Relaxed surfaces of Ag3Sn (Pmmn)

Miller indices refer to the conventional cell with roughly a = 4.8 Å, b = 6.0 Å, c = 5.2 Å. A slab's termination, or an adsorbate's site, needn't be the most stable one. Unless it was free, the lattice is the bulk crystal's, which may come from another functional.

A (100) slab (12 Ag and 4 Sn atoms), relaxed in r2SCAN:
16
Lattice="5.2186 0 0 0 6.0046 0 0 0 21.6022" pbc="T T F"
Sn 0.88 4.503 7.136
Ag 0.935 1.501 7.202
Ag 3.469 3.016 7.21
Ag 3.469 5.991 7.21
Sn 4.333 1.501 9.519
Ag 1.744 3.045 9.621
Ag 4.362 4.503 9.634
Ag 1.744 5.962 9.621
Ag 3.475 0.042 11.981
Ag 0.856 1.501 11.968
Ag 3.475 2.96 11.981
Sn 0.885 4.503 12.083
Ag 1.749 0.014 14.393
Ag 1.749 2.988 14.393
Ag 4.284 4.503 14.4
Sn 4.338 1.501 14.466

A (100) slab with H added as an adsorbate (12 Ag, 1 H and 4 Sn atoms), relaxed in r2SCAN with the first 8 atoms held:
17
Lattice="5.2186 0 0 0 6.0046 0 0 0 21.6022" pbc="T T F"
Sn 0.88 4.503 5.886
Ag 0.935 1.501 5.952
Ag 3.469 3.016 5.96
Ag 3.469 5.991 5.96
Sn 4.333 1.501 8.269
Ag 1.744 3.045 8.371
Ag 4.362 4.503 8.384
Ag 1.744 5.962 8.371
Sn 0.864 4.503 10.685
Ag 3.462 0.015 10.763
Ag 0.859 1.501 10.823
Ag 3.462 2.987 10.763
Sn 4.238 1.501 13.181
Ag 1.774 3.009 13.205
Ag 4.352 4.503 13.174
Ag 1.774 5.996 13.205
H 0.888 4.503 14.003

A (100) slab with H added as an adsorbate (12 Ag, 1 H and 4 Sn atoms), relaxed in r2SCAN with the first 8 atoms held:
17
Lattice="5.2186 0 0 0 6.0046 0 0 0 21.6022" pbc="T T F"
Sn 0.88 4.503 5.886
Ag 0.935 1.501 5.952
Ag 3.469 3.016 5.96
Ag 3.469 5.991 5.96
Sn 4.333 1.501 8.269
Ag 1.744 3.045 8.371
Ag 4.362 4.503 8.384
Ag 1.744 5.962 8.371
Ag 3.461 0.035 10.732
Ag 0.902 1.501 10.747
Ag 3.461 2.967 10.732
Sn 0.807 4.503 10.81
Ag 1.699 0.031 13.229
Sn 4.373 1.501 13.169
Ag 1.699 2.971 13.229
Ag 4.229 4.503 13.177
H 2.49 4.503 14.022

A (100) slab with Cl added as an adsorbate (12 Ag, 1 Cl and 4 Sn atoms), relaxed in r2SCAN with the first 8 atoms held:
17
Lattice="5.2186 0 0 0 6.0046 0 0 0 21.6022" pbc="T T F"
Sn 0.88 4.503 5.886
Ag 0.935 1.501 5.952
Ag 3.469 3.016 5.96
Ag 3.469 5.991 5.96
Sn 4.333 1.501 8.269
Ag 1.744 3.045 8.371
Ag 4.362 4.503 8.384
Ag 1.744 5.962 8.371
Ag 3.468 0.021 10.743
Ag 3.469 2.98 10.743
Sn 0.861 4.503 10.73
Ag 0.866 1.501 10.776
Ag 4.223 4.503 13.117
Ag 1.794 0.07 13.154
Sn 4.302 1.501 13.156
Ag 1.794 2.932 13.153
Cl 0.862 4.503 15.01

A (100) slab with Cl added as an adsorbate (12 Ag, 1 Cl and 4 Sn atoms), relaxed in r2SCAN with the first 8 atoms held:
17
Lattice="5.2186 0 0 0 6.0046 0 0 0 21.6022" pbc="T T F"
Sn 0.88 4.503 5.886
Ag 0.935 1.501 5.952
Ag 3.469 3.016 5.96
Ag 3.469 5.991 5.96
Sn 4.333 1.501 8.269
Ag 1.744 3.045 8.371
Ag 4.362 4.503 8.384
Ag 1.744 5.962 8.371
Ag 0.887 1.501 10.713
Ag 3.458 0.028 10.753
Ag 3.458 2.974 10.753
Sn 0.824 4.503 10.823
Ag 4.338 4.503 13.141
Ag 1.664 0.071 13.177
Sn 4.336 1.501 13.175
Ag 1.664 2.931 13.177
Cl 2.565 4.503 15.084
